Relaxed structures from a DFT study of Al substituting for Si at the (131) twin boundary in C54 TiSi2

They can include metastable forms and reference structures, such as a clean host or a free molecule. Learned potentials proposed many of the starting structures, and made any amorphous part.

A periodic cell (AlSi95Ti48), relaxed in r2SCAN with the first 24 atoms held:
144
Lattice="6.2638 7.4844 0 -3.5063 7.4844 0 0 0 27.4326" pbc="T T T"
Ti 1.402 2.964 0.413
Si 0.336 5.353 0.404
Si -0.906 8.06 0.448
Si 3.979 8.061 0.448
Ti 2.78 10.448 0.413
Si 1.715 12.837 0.404
Si 0.205 0.773 0.925
Si 1.583 8.257 0.925
Ti -2.142 5.871 0.962
Ti 2.743 5.87 0.962
Si -1.057 3.393 1.124
Si 0.322 10.877 1.124
Si 1.327 4.375 25.55
Ti 0.109 6.912 25.626
Ti 4.994 6.912 25.626
Si 2.706 11.86 25.55
Si -0.995 9.371 25.68
Si 3.89 9.371 25.68
Si -2.344 6.435 25.895
Si 2.541 6.435 25.895
Si 0.037 1.687 26.008
Si 1.417 9.171 26.008
Ti -1.098 4.062 26.09
Ti 0.281 11.545 26.09
Ti 0.25 6.971 2.621
Ti 5.136 6.972 2.622
Si 1.451 4.5 2.729
Si -0.924 9.43 2.666
Si 3.961 9.43 2.665
Si 2.831 11.984 2.73
Ti 0.149 2.374 3.229
Si -0.997 4.831 3.226
Si 3.888 4.831 3.224
Ti 1.528 9.859 3.227
Si -2.197 7.366 3.291
Si 2.687 7.365 3.289
Ti 2.603 3.517 4.982
Si 1.426 5.992 4.96
Si 0.273 8.521 5.005
Si 5.159 8.519 5.006
Ti 3.983 11.003 4.986
Si 2.806 13.478 4.962
Ti -1.017 6.384 5.532
Ti 3.867 6.383 5.526
Si -2.173 8.856 5.503
Si 2.714 8.855 5.495
Si 0.163 3.903 5.564
Si 1.54 11.388 5.558
Si -1.108 2.501 7.21
Si 0.267 9.982 7.202
Si -2.275 5.043 7.293
Si 2.609 5.037 7.285
Ti -3.439 7.514 7.26
Ti 1.444 7.513 7.25
Ti 1.331 2.899 7.823
Si 0.167 5.386 7.798
Si 3.882 7.904 7.848
Ti 2.709 10.386 7.808
Si 1.541 12.87 7.788
Si -0.998 7.906 7.862
Ti -1.104 4.035 9.52
Si -2.266 6.512 9.527
Si 2.61 6.502 9.51
Si 1.43 9.03 9.537
Ti 0.268 11.52 9.515
Si 0.053 1.549 9.555
Si 3.876 9.399 10.038
Si 1.336 4.415 10.126
Ti 5.052 6.893 10.132
Si -1.017 9.388 10.056
Si 2.717 11.898 10.11
Ti 0.172 6.895 10.159
Si 0.055 3.085 11.838
Ti 2.651 8.065 11.798
Si 1.441 10.577 11.799
Si 3.777 5.556 11.895
Ti -2.222 8.059 11.892
Si -1.114 5.59 11.961
Si 0.236 8.535 12.217
Si 5.093 8.495 12.214
Si 2.731 13.288 12.305
Ti 2.484 3.418 12.378
Si 1.377 5.828 12.351
Ti 3.857 10.906 12.371
Si 1.042 2.119 14.117
Ti -0.027 4.508 14.135
Al 3.568 6.888 14.108
Si 2.42 9.528 14.095
Ti 1.381 11.94 14.115
Si -1.262 6.911 14.158
Si 1.094 6.698 14.736
Ti -0.012 9.101 14.71
Ti 4.915 9.119 14.691
Si 2.516 14.174 14.668
Si 2.439 4.101 14.842
Si 3.807 11.55 14.846
Ti -2.392 7.993 16.345
Si -1.212 5.533 16.381
Si 3.682 5.536 16.391
Ti 2.475 8.002 16.386
Si -0.073 2.985 16.461
Si 1.302 10.465 16.453
Ti 1.223 5.107 16.966
Si 0.045 7.601 17.037
Si 4.935 7.603 16.98
Si -1.135 10.136 16.959
Si 3.753 10.138 16.955
Ti 2.606 12.587 16.957
Si -0.05 1.486 18.683
Ti -1.225 3.967 18.713
Si -2.402 6.448 18.733
Si 2.487 6.451 18.734
Si 1.327 8.98 18.692
Ti 0.153 11.457 18.71
Si 0.047 6.114 19.235
Si 4.935 6.117 19.229
Si 1.217 3.58 19.294
Ti -1.114 8.586 19.268
Ti 3.775 8.589 19.256
Si 2.595 11.069 19.29
Si 2.496 4.987 20.936
Si 3.875 12.473 20.933
Ti 1.318 7.459 20.989
Ti 6.204 7.458 20.987
Si 0.156 9.932 21.021
Si 5.041 9.931 21.016
Si 1.224 2.104 21.524
Si 2.604 9.589 21.521
Ti 0.057 4.588 21.554
Si -1.122 7.066 21.588
Si 3.764 7.067 21.585
Ti 1.436 12.074 21.552
Ti 2.5 3.458 23.247
Si 0.153 8.462 23.25
Si 5.038 8.461 23.249
Ti 3.879 10.942 23.246
Si 1.348 5.945 23.279
Si 2.727 13.43 23.278
Si 0.054 3.071 23.839
Si -1.084 5.587 23.777
Si 3.801 5.588 23.775
Si 1.433 10.557 23.839
Ti -2.284 8.085 23.87
Ti 2.602 8.085 23.869

A periodic cell (AlSi95Ti48), relaxed in r2SCAN with the first 24 atoms held:
144
Lattice="6.2638 7.4844 0 -3.5063 7.4844 0 0 0 27.4326" pbc="T T T"
Ti 1.402 2.964 0.413
Si 0.336 5.353 0.404
Si -0.906 8.06 0.448
Si 3.979 8.061 0.448
Ti 2.78 10.448 0.413
Si 1.715 12.837 0.404
Si 0.205 0.773 0.925
Si 1.583 8.257 0.925
Ti -2.142 5.871 0.962
Ti 2.743 5.87 0.962
Si -1.057 3.393 1.124
Si 0.322 10.877 1.124
Si 1.327 4.375 25.55
Ti 0.109 6.912 25.626
Ti 4.994 6.912 25.626
Si 2.706 11.86 25.55
Si -0.995 9.371 25.68
Si 3.89 9.371 25.68
Si -2.344 6.435 25.895
Si 2.541 6.435 25.895
Si 0.037 1.687 26.008
Si 1.417 9.171 26.008
Ti -1.098 4.062 26.09
Ti 0.281 11.545 26.09
Ti 0.256 6.973 2.622
Ti 5.141 6.973 2.621
Si 1.457 4.502 2.731
Si -0.917 9.431 2.666
Si 3.967 9.431 2.666
Si 2.836 11.985 2.729
Ti 0.156 2.376 3.224
Si -0.991 4.832 3.223
Si 3.895 4.833 3.222
Ti 1.534 9.861 3.225
Si -2.191 7.368 3.287
Si 2.694 7.368 3.288
Ti 2.616 3.523 4.983
Si 1.439 5.997 4.96
Si 0.285 8.525 5.003
Si 5.17 8.525 5.003
Ti 3.994 11.007 4.984
Si 2.817 13.483 4.96
Ti -1.005 6.389 5.524
Ti 3.88 6.39 5.524
Si -2.16 8.862 5.494
Si 2.726 8.861 5.495
Si 0.175 3.907 5.558
Si 1.552 11.393 5.556
Si -1.09 2.504 7.205
Si 0.287 9.989 7.201
Si -2.256 5.05 7.285
Si 2.63 5.049 7.285
Ti -3.423 7.522 7.25
Ti 1.464 7.521 7.254
Ti 1.352 2.91 7.813
Si 0.187 5.395 7.784
Ti 2.729 10.393 7.807
Si 1.561 12.881 7.786
Si -0.982 7.912 7.851
Si 3.901 7.904 7.854
Si 0.082 1.559 9.54
Ti -1.079 4.052 9.509
Si -2.255 6.524 9.517
Si 1.457 9.039 9.536
Ti 0.299 11.52 9.503
Si 2.634 6.523 9.563
Si -0.983 9.395 10.049
Si 3.907 9.414 10.026
Si 1.371 4.421 10.098
Ti 0.173 6.909 10.117
Ti 5.081 6.91 10.147
Si 2.742 11.914 10.11
Si 0.096 3.181 11.82
Ti 2.767 8.106 11.843
Si 1.472 10.586 11.785
Si -1.112 5.585 11.949
Si 3.803 5.562 11.912
Ti -2.161 8.067 11.879
Si 0.321 8.496 12.22
Si 5.195 8.579 12.194
Si 2.745 13.298 12.312
Ti 2.537 3.361 12.371
Al 1.389 5.841 12.371
Ti 3.879 10.9 12.371
Si 0.993 2.09 14.095
Si 3.561 6.907 14.127
Si 2.368 9.551 14.077
Ti 1.337 11.979 14.119
Ti -0.075 4.481 14.166
Si -1.256 6.887 14.154
Ti -0.04 9.079 14.715
Ti 4.842 9.078 14.704
Si 2.489 14.178 14.67
Si 2.386 4.086 14.822
Si 1.116 6.65 14.788
Si 3.769 11.532 14.853
Ti -2.412 7.982 16.348
Si -1.236 5.521 16.385
Si 3.642 5.528 16.37
Ti 2.475 7.99 16.377
Si -0.107 2.963 16.461
Si 1.273 10.456 16.452
Ti 1.197 5.088 16.981
Si 0.033 7.589 17.042
Si 4.922 7.587 17.023
Si -1.16 10.126 16.954
Si 3.725 10.128 16.964
Ti 2.573 12.586 16.953
Si -0.067 1.484 18.69
Ti -1.244 3.958 18.716
Si -2.42 6.441 18.733
Si 2.466 6.441 18.739
Si 1.311 8.975 18.695
Ti 0.132 11.445 18.711
Si 0.028 6.107 19.24
Si 4.915 6.107 19.231
Si 1.198 3.574 19.298
Ti -1.129 8.58 19.269
Ti 3.756 8.581 19.265
Si 2.575 11.063 19.294
Si 2.484 4.982 20.936
Si 3.863 12.468 20.934
Ti 1.307 7.454 20.99
Ti 6.192 7.451 20.988
Si 0.144 9.927 21.02
Si 5.029 9.925 21.019
Si 1.214 2.098 21.526
Si 2.593 9.585 21.524
Ti 0.045 4.582 21.558
Si -1.133 7.061 21.591
Si 3.752 7.062 21.589
Ti 1.424 12.069 21.556
Ti 2.494 3.455 23.248
Si 5.032 8.458 23.25
Ti 3.872 10.94 23.247
Si 1.342 5.942 23.279
Si 0.147 8.459 23.251
Si 2.72 13.427 23.279
Si 0.048 3.069 23.841
Si -1.089 5.586 23.778
Si 3.796 5.586 23.777
Si 1.428 10.554 23.841
Ti -2.289 8.083 23.871
Ti 2.596 8.083 23.871

A periodic cell (AlSi95Ti48), relaxed in r2SCAN with the first 24 atoms held:
144
Lattice="6.2638 7.4844 0 -3.5063 7.4844 0 0 0 27.4326" pbc="T T T"
Ti 1.402 2.964 0.413
Si 0.336 5.353 0.404
Si -0.906 8.06 0.448
Si 3.979 8.061 0.448
Ti 2.78 10.448 0.413
Si 1.715 12.837 0.404
Si 0.205 0.773 0.925
Si 1.583 8.257 0.925
Ti -2.142 5.871 0.962
Ti 2.743 5.87 0.962
Si -1.057 3.393 1.124
Si 0.322 10.877 1.124
Si 1.327 4.375 25.55
Ti 0.109 6.912 25.626
Ti 4.994 6.912 25.626
Si 2.706 11.86 25.55
Si -0.995 9.371 25.68
Si 3.89 9.371 25.68
Si -2.344 6.435 25.895
Si 2.541 6.435 25.895
Si 0.037 1.687 26.008
Si 1.417 9.171 26.008
Ti -1.098 4.062 26.09
Ti 0.281 11.545 26.09
Ti 0.241 6.965 2.621
Ti 5.127 6.965 2.621
Si 1.443 4.493 2.728
Si -0.932 9.423 2.663
Si 3.953 9.423 2.664
Si 2.822 11.977 2.728
Ti 0.139 2.365 3.234
Si -1.008 4.822 3.232
Si 3.878 4.822 3.231
Ti 1.518 9.85 3.233
Si -2.207 7.358 3.297
Si 2.678 7.357 3.295
Ti 2.584 3.501 4.985
Si 1.407 5.976 4.963
Si 0.253 8.504 5.007
Si 5.14 8.504 5.009
Ti 3.965 10.985 4.987
Si 2.786 13.461 4.964
Ti -1.038 6.366 5.54
Ti 3.847 6.365 5.535
Si -2.194 8.838 5.509
Si 2.692 8.836 5.504
Si 0.143 3.884 5.571
Si 1.521 11.368 5.567
Si -1.138 2.476 7.213
Si 0.237 9.96 7.209
Si -2.304 5.014 7.294
Si 2.579 5.016 7.291
Ti -3.468 7.49 7.265
Ti 1.416 7.491 7.261
Ti 1.3 2.875 7.838
Si 0.133 5.359 7.804
Ti 2.678 10.356 7.825
Si 1.512 12.84 7.795
Si -1.028 7.882 7.87
Si 3.855 7.881 7.864
Ti -1.14 3.998 9.531
Si -2.303 6.481 9.53
Si 2.575 6.476 9.522
Ti 0.233 11.483 9.519
Si 0.01 1.514 9.566
Si 1.387 8.999 9.556
Si 1.302 4.384 10.132
Ti 0.131 6.861 10.149
Ti 5.013 6.859 10.132
Si -1.066 9.354 10.07
Si 3.823 9.353 10.055
Si 2.678 11.868 10.111
Si 1.405 10.56 11.831
Si 0.03 3.055 11.871
Si 3.725 5.585 11.943
Ti -2.272 8.023 11.928
Ti 2.606 8.039 11.896
Si -1.148 5.574 11.965
Si 0.178 8.502 12.193
Si 5.059 8.466 12.196
Si 2.686 13.241 12.241
Si 1.318 5.779 12.282
Ti 2.457 3.408 12.39
Ti 3.835 10.887 12.364
Ti -0.022 4.522 14.137
Si 3.665 6.932 14.144
Si 2.419 9.625 14.123
Ti 1.316 11.981 14.1
Si 1.053 2.111 14.168
Si -1.155 6.93 14.171
Si 1.212 6.723 14.63
Al 2.609 14.241 14.582
Ti 0.038 9.125 14.691
Ti 4.882 9.175 14.66
Si 2.425 4.116 14.842
Si 3.779 11.645 14.822
Ti 2.53 8.023 16.343
Si -1.2 5.573 16.368
Si 3.715 5.566 16.357
Ti -2.316 8.049 16.384
Si -0.055 3.01 16.461
Si 1.324 10.494 16.452
Si 3.778 10.167 16.938
Ti 1.249 5.137 16.951
Si 0.107 7.624 17.015
Si 5.002 7.625 16.958
Si -1.101 10.176 16.964
Ti 2.628 12.604 16.978
Si -0.025 1.511 18.675
Ti -1.205 3.992 18.709
Si -2.375 6.475 18.734
Si 2.512 6.474 18.726
Si 1.357 8.999 18.689
Ti 0.183 11.484 18.71
Si 0.073 6.136 19.222
Si 4.958 6.144 19.218
Ti 3.8 8.61 19.248
Si 1.24 3.604 19.288
Ti -1.086 8.611 19.251
Si 2.621 11.085 19.289
Si 2.514 5.006 20.931
Si 3.893 12.488 20.933
Ti 1.336 7.474 20.986
Ti 6.22 7.475 20.987
Si 0.174 9.948 21.017
Si 5.057 9.948 21.015
Si 1.24 2.12 21.513
Ti 0.074 4.604 21.548
Si 2.62 9.602 21.516
Ti 1.453 12.09 21.546
Si -1.105 7.082 21.581
Si 3.78 7.082 21.579
Ti 2.508 3.467 23.245
Si 0.161 8.472 23.247
Si 5.046 8.471 23.247
Ti 3.887 10.951 23.245
Si 1.357 5.955 23.277
Si 2.736 13.439 23.278
Si 0.062 3.078 23.835
Si -1.076 5.595 23.772
Si 3.809 5.595 23.771
Si 1.441 10.562 23.835
Ti -2.275 8.092 23.866
Ti 2.61 8.091 23.867

A periodic cell (AlSi95Ti48), relaxed in r2SCAN with the first 24 atoms held:
144
Lattice="6.2638 7.4844 0 -3.5063 7.4844 0 0 0 27.4326" pbc="T T T"
Ti 1.402 2.964 0.413
Si 0.336 5.353 0.404
Si -0.906 8.06 0.448
Si 3.979 8.061 0.448
Ti 2.78 10.448 0.413
Si 1.715 12.837 0.404
Si 0.205 0.773 0.925
Si 1.583 8.257 0.925
Ti -2.142 5.871 0.962
Ti 2.743 5.87 0.962
Si -1.057 3.393 1.124
Si 0.322 10.877 1.124
Si 1.327 4.375 25.55
Ti 0.109 6.912 25.626
Ti 4.994 6.912 25.626
Si 2.706 11.86 25.55
Si -0.995 9.371 25.68
Si 3.89 9.371 25.68
Si -2.344 6.435 25.895
Si 2.541 6.435 25.895
Si 0.037 1.687 26.008
Si 1.417 9.171 26.008
Ti -1.098 4.062 26.09
Ti 0.281 11.545 26.09
Ti 0.253 6.973 2.623
Ti 5.137 6.972 2.622
Si 1.454 4.5 2.731
Si -0.922 9.431 2.666
Si 3.963 9.431 2.667
Si 2.832 11.985 2.73
Ti 0.151 2.375 3.228
Si -0.994 4.832 3.225
Si 3.89 4.832 3.227
Ti 1.53 9.86 3.229
Si -2.196 7.367 3.29
Si 2.69 7.367 3.292
Ti 2.608 3.52 4.988
Si 1.431 5.995 4.963
Si 0.278 8.521 5.008
Si 5.162 8.522 5.007
Ti 3.986 11.002 4.983
Si 2.808 13.478 4.96
Ti -1.013 6.384 5.527
Ti 3.872 6.387 5.534
Si -2.167 8.857 5.497
Si 2.716 8.859 5.503
Si 0.165 3.905 5.561
Si 1.546 11.389 5.565
Si -1.106 2.501 7.206
Si 0.276 9.989 7.211
Si -2.272 5.039 7.283
Si 2.614 5.047 7.296
Ti -3.434 7.513 7.252
Ti 1.451 7.517 7.259
Ti 1.336 2.906 7.814
Si 0.166 5.388 7.791
Si -0.996 7.906 7.847
Ti 2.716 10.386 7.828
Si 1.549 12.873 7.795
Si 3.893 7.909 7.863
Si 0.053 1.55 9.542
Ti -1.101 4.029 9.517
Si -2.264 6.503 9.503
Si 2.623 6.522 9.528
Ti 0.279 11.525 9.52
Si 1.439 9.033 9.557
Si -1.009 9.403 10.03
Si 1.343 4.425 10.115
Si 3.876 9.386 10.066
Si 2.728 11.905 10.118
Ti 0.167 6.901 10.155
Ti 5.067 6.903 10.159
Si 0.087 3.096 11.818
Ti -2.197 8.021 11.79
Si 1.455 10.606 11.827
Ti 2.68 8.069 11.91
Si -1.111 5.589 11.956
Si 3.773 5.601 11.956
Si 0.232 8.56 12.194
Si 1.359 5.806 12.303
Si 5.16 8.528 12.256
Si 2.742 13.292 12.304
Ti 2.507 3.439 12.356
Ti 3.88 10.906 12.387
Al 0.993 2.005 14.094
Ti -0.045 4.537 14.123
Si 2.393 9.618 14.113
Ti 1.354 12.017 14.127
Si -1.252 6.948 14.158
Si 3.628 6.89 14.163
Si 1.144 6.703 14.659
Ti 0.045 9.099 14.701
Ti 4.783 9.083 14.731
Si 2.526 14.228 14.665
Si 2.42 4.061 14.824
Si 3.794 11.569 14.854
Ti 2.488 7.998 16.34
Si -0.08 2.963 16.401
Si -1.214 5.532 16.374
Si 3.661 5.52 16.369
Ti -2.394 7.957 16.403
Si 1.294 10.482 16.456
Ti 1.215 5.101 16.948
Si -1.145 10.123 16.921
Si 0.064 7.59 17.027
Si 4.927 7.592 17.033
Si 3.744 10.141 16.956
Ti 2.596 12.604 16.96
Si -0.059 1.495 18.683
Ti -1.23 3.967 18.71
Si -2.405 6.443 18.741
Si 2.477 6.447 18.726
Si 1.327 8.982 18.685
Ti 0.142 11.447 18.706
Si 0.043 6.11 19.228
Si 4.923 6.112 19.231
Si 1.209 3.582 19.285
Ti -1.117 8.587 19.251
Ti 3.766 8.587 19.265
Si 2.589 11.073 19.293
Si 2.492 4.985 20.929
Si 3.871 12.47 20.939
Ti 1.315 7.457 20.985
Ti 6.199 7.456 20.988
Si 0.152 9.929 21.013
Si 5.038 9.93 21.017
Si 1.221 2.103 21.517
Si 2.599 9.587 21.522
Ti 0.053 4.587 21.552
Si -1.125 7.065 21.585
Si 3.759 7.062 21.587
Ti 1.431 12.071 21.554
Ti 2.498 3.456 23.244
Si 0.151 8.461 23.247
Si 5.035 8.461 23.248
Ti 3.876 10.941 23.247
Si 1.346 5.944 23.276
Si 2.724 13.428 23.279
Si 0.053 3.071 23.838
Si -1.086 5.588 23.775
Si 3.799 5.587 23.776
Si 1.43 10.555 23.839
Ti -2.285 8.085 23.868
Ti 2.599 8.084 23.869

A periodic cell (AlSi95Ti48), relaxed in r2SCAN with the first 24 atoms held:
144
Lattice="6.2638 7.4844 0 -3.5063 7.4844 0 0 0 27.4326" pbc="T T T"
Ti 1.402 2.964 0.413
Si 0.336 5.353 0.404
Si -0.906 8.06 0.448
Si 3.979 8.061 0.448
Ti 2.78 10.448 0.413
Si 1.715 12.837 0.404
Si 0.205 0.773 0.925
Si 1.583 8.257 0.925
Ti -2.142 5.871 0.962
Ti 2.743 5.87 0.962
Si -1.057 3.393 1.124
Si 0.322 10.877 1.124
Si 1.327 4.375 25.55
Ti 0.109 6.912 25.626
Ti 4.994 6.912 25.626
Si 2.706 11.86 25.55
Si -0.995 9.371 25.68
Si 3.89 9.371 25.68
Si -2.344 6.435 25.895
Si 2.541 6.435 25.895
Si 0.037 1.687 26.008
Si 1.417 9.171 26.008
Ti -1.098 4.062 26.09
Ti 0.281 11.545 26.09
Ti 0.245 6.969 2.622
Ti 5.13 6.969 2.621
Si 1.446 4.497 2.729
Si -0.929 9.427 2.664
Si 3.956 9.427 2.665
Si 2.825 11.982 2.729
Ti 0.143 2.37 3.231
Si -1.004 4.827 3.228
Si 3.881 4.827 3.229
Ti 1.522 9.855 3.232
Si -2.204 7.362 3.293
Si 2.682 7.363 3.294
Ti 2.592 3.511 4.987
Si 1.415 5.986 4.964
Si 0.261 8.514 5.008
Si 5.146 8.515 5.008
Ti 3.971 10.995 4.986
Si 2.793 13.47 4.963
Ti -1.03 6.376 5.533
Ti 3.855 6.377 5.536
Si -2.186 8.847 5.502
Si 2.699 8.849 5.505
Si 0.15 3.894 5.564
Si 1.529 11.379 5.567
Si -1.13 2.49 7.208
Si 0.25 9.975 7.208
Si -2.294 5.029 7.291
Si 2.591 5.031 7.295
Ti -3.458 7.505 7.261
Ti 1.428 7.504 7.262
Ti 1.31 2.889 7.825
Si 0.143 5.373 7.794
Ti 2.689 10.373 7.832
Si 1.524 12.858 7.798
Si -1.017 7.896 7.859
Si 3.868 7.898 7.866
Ti -1.128 4.019 9.523
Si -2.29 6.499 9.524
Si 2.597 6.499 9.527
Ti 0.252 11.503 9.523
Si 0.019 1.535 9.553
Si 1.399 9.014 9.559
Si -1.056 9.375 10.044
Si 1.317 4.406 10.118
Ti 0.146 6.871 10.135
Ti 5.035 6.881 10.141
Si 3.833 9.374 10.061
Si 2.696 11.89 10.119
Si 0.044 3.095 11.833
Si 1.427 10.587 11.839
Ti -2.243 8.053 11.903
Ti 2.635 8.061 11.927
Si -1.134 5.59 11.955
Si 3.749 5.604 11.958
Si 0.2 8.52 12.136
Si 5.09 8.517 12.185
Si 1.337 5.793 12.286
Si 2.72 13.284 12.28
Ti 2.469 3.426 12.364
Ti 3.85 10.904 12.385
Si 1.045 2.124 14.116
Ti -0.018 4.513 14.127
Ti 1.365 12.024 14.088
Si -1.225 6.886 14.158
Si 3.677 6.901 14.166
Si 2.421 9.615 14.153
Si 1.177 6.705 14.626
Ti -0.007 9.07 14.608
Si 2.561 14.197 14.638
Ti 4.91 9.099 14.677
Si 2.468 4.069 14.845
Si 3.801 11.584 14.857
Ti -2.37 7.992 16.343
Ti 2.547 7.957 16.335
Si -0.061 2.992 16.448
Si -1.176 5.546 16.392
Si 3.725 5.501 16.388
Al 1.314 10.477 16.424
Ti 1.248 5.124 16.941
Si 4.978 7.601 17.014
Si 0.095 7.656 16.978
Si -1.14 10.132 16.953
Si 3.789 10.129 16.961
Ti 2.663 12.641 16.966
Si -0.03 1.498 18.685
Ti -1.207 3.978 18.713
Si -2.372 6.469 18.737
Si 2.504 6.461 18.721
Si 1.353 8.975 18.687
Ti 0.149 11.466 18.734
Si 0.069 6.125 19.222
Si 4.951 6.124 19.227
Si 2.604 11.078 19.242
Si 1.224 3.593 19.285
Ti -1.089 8.602 19.255
Ti 3.795 8.594 19.257
Si 2.505 4.995 20.936
Si 3.883 12.472 20.928
Ti 1.33 7.464 20.986
Ti 6.215 7.465 20.99
Si 0.171 9.937 21.017
Si 5.053 9.939 21.015
Si 1.236 2.11 21.518
Ti 0.066 4.597 21.549
Si 2.616 9.593 21.515
Ti 1.446 12.08 21.544
Si -1.111 7.07 21.581
Si 3.774 7.073 21.583
Ti 2.505 3.462 23.245
Si 0.158 8.466 23.246
Si 5.043 8.465 23.249
Ti 3.884 10.946 23.244
Si 1.352 5.949 23.28
Si 2.732 13.432 23.276
Si 0.059 3.075 23.836
Si -1.081 5.591 23.774
Si 3.805 5.591 23.773
Si 1.438 10.559 23.836
Ti -2.279 8.087 23.867
Ti 2.606 8.088 23.867

A periodic cell (AlSi95Ti48), relaxed in r2SCAN with the first 24 atoms held:
144
Lattice="6.2638 7.4844 0 -3.5063 7.4844 0 0 0 27.4326" pbc="T T T"
Ti 1.402 2.964 0.413
Si 0.336 5.353 0.404
Si -0.906 8.06 0.448
Si 3.979 8.061 0.448
Ti 2.78 10.448 0.413
Si 1.715 12.837 0.404
Si 0.205 0.773 0.925
Si 1.583 8.257 0.925
Ti -2.142 5.871 0.962
Ti 2.743 5.87 0.962
Si -1.057 3.393 1.124
Si 0.322 10.877 1.124
Si 1.327 4.375 25.55
Ti 0.109 6.912 25.626
Ti 4.994 6.912 25.626
Si 2.706 11.86 25.55
Si -0.995 9.371 25.68
Si 3.89 9.371 25.68
Si -2.344 6.435 25.895
Si 2.541 6.435 25.895
Si 0.037 1.687 26.008
Si 1.417 9.171 26.008
Ti -1.098 4.062 26.09
Ti 0.281 11.545 26.09
Ti 0.244 6.969 2.622
Ti 5.129 6.969 2.622
Si 1.446 4.497 2.729
Si -0.929 9.427 2.665
Si 3.955 9.427 2.665
Si 2.825 11.981 2.729
Ti 0.142 2.37 3.232
Si -1.005 4.826 3.229
Si 3.881 4.827 3.229
Ti 1.521 9.855 3.232
Si -2.204 7.362 3.294
Si 2.681 7.362 3.294
Ti 2.592 3.51 4.987
Si 1.414 5.985 4.963
Si 0.26 8.513 5.008
Si 5.145 8.514 5.008
Ti 3.97 10.994 4.986
Si 2.792 13.47 4.963
Ti -1.031 6.375 5.534
Ti 3.854 6.376 5.536
Si -2.187 8.847 5.503
Si 2.698 8.848 5.505
Si 0.149 3.893 5.566
Si 1.528 11.379 5.567
Si -1.131 2.49 7.209
Si 0.248 9.973 7.209
Si -2.296 5.029 7.292
Si 2.589 5.029 7.294
Ti -3.459 7.503 7.262
Ti 1.426 7.503 7.262
Ti 1.309 2.888 7.827
Si 0.142 5.371 7.794
Ti 2.687 10.372 7.83
Si 1.521 12.857 7.799
Si -1.019 7.895 7.861
Si 3.866 7.896 7.864
Ti -1.13 4.021 9.525
Si -2.294 6.498 9.526
Si 2.596 6.499 9.527
Ti 0.248 11.5 9.526
Si 0.018 1.531 9.554
Si 1.397 9.014 9.558
Si -1.058 9.371 10.049
Si 1.316 4.41 10.122
Ti 0.144 6.87 10.133
Ti 5.03 6.876 10.145
Si 3.833 9.374 10.054
Si 2.693 11.89 10.119
Si 0.043 3.099 11.829
Si 1.426 10.575 11.846
Ti -2.247 8.051 11.914
Ti 2.638 8.056 11.908
Si -1.136 5.599 11.963
Si 3.747 5.596 11.963
Si 0.201 8.507 12.14
Si 5.09 8.521 12.177
Si 1.336 5.799 12.296
Si 2.716 13.274 12.284
Ti 2.468 3.422 12.36
Ti 3.855 10.904 12.368
Si 1.038 2.141 14.108
Ti -0.025 4.518 14.119
Si 2.445 9.614 14.117
Ti 1.354 11.993 14.123
Si -1.211 6.911 14.188
Si 3.656 6.896 14.157
Ti 0.021 9.128 14.593
Si 2.548 14.174 14.628
Si 1.172 6.697 14.693
Ti 4.906 9.084 14.68
Si 2.433 4.091 14.832
Si 3.817 11.579 14.835
Ti -2.426 7.996 16.308
Ti 2.569 8.004 16.317
Si -0.072 2.979 16.435
Si -1.208 5.522 16.386
Si 3.688 5.531 16.373
Si 1.305 10.43 16.44
Ti 1.246 5.074 16.948
Si -1.116 10.095 16.933
Ti 2.606 12.58 16.947
Al 0.078 7.627 16.987
Si 4.962 7.59 17.016
Si 3.767 10.138 16.953
Si -0.034 1.495 18.675
Ti -1.214 3.97 18.707
Si -2.371 6.473 18.684
Si 2.476 6.481 18.689
Si 1.357 8.986 18.701
Ti 0.16 11.459 18.692
Si 0.059 6.112 19.233
Si 4.944 6.114 19.223
Si 1.23 3.585 19.279
Ti -1.105 8.605 19.286
Ti 3.797 8.591 19.259
Si 2.605 11.069 19.282
Si 2.509 4.993 20.923
Si 3.887 12.477 20.926
Ti 1.329 7.464 20.988
Ti 6.215 7.464 20.977
Si 0.175 9.946 21.014
Si 5.055 9.938 21.016
Si 1.238 2.111 21.517
Ti 0.069 4.596 21.547
Si 2.617 9.595 21.52
Ti 1.449 12.081 21.549
Si -1.113 7.068 21.583
Si 3.774 7.07 21.58
Ti 2.506 3.463 23.246
Si 0.158 8.466 23.247
Si 5.044 8.465 23.246
Ti 3.885 10.946 23.245
Si 1.355 5.949 23.275
Si 2.735 13.435 23.274
Si 0.06 3.074 23.837
Si -1.078 5.59 23.773
Si 3.807 5.591 23.772
Si 1.439 10.559 23.837
Ti -2.278 8.088 23.868
Ti 2.607 8.087 23.868
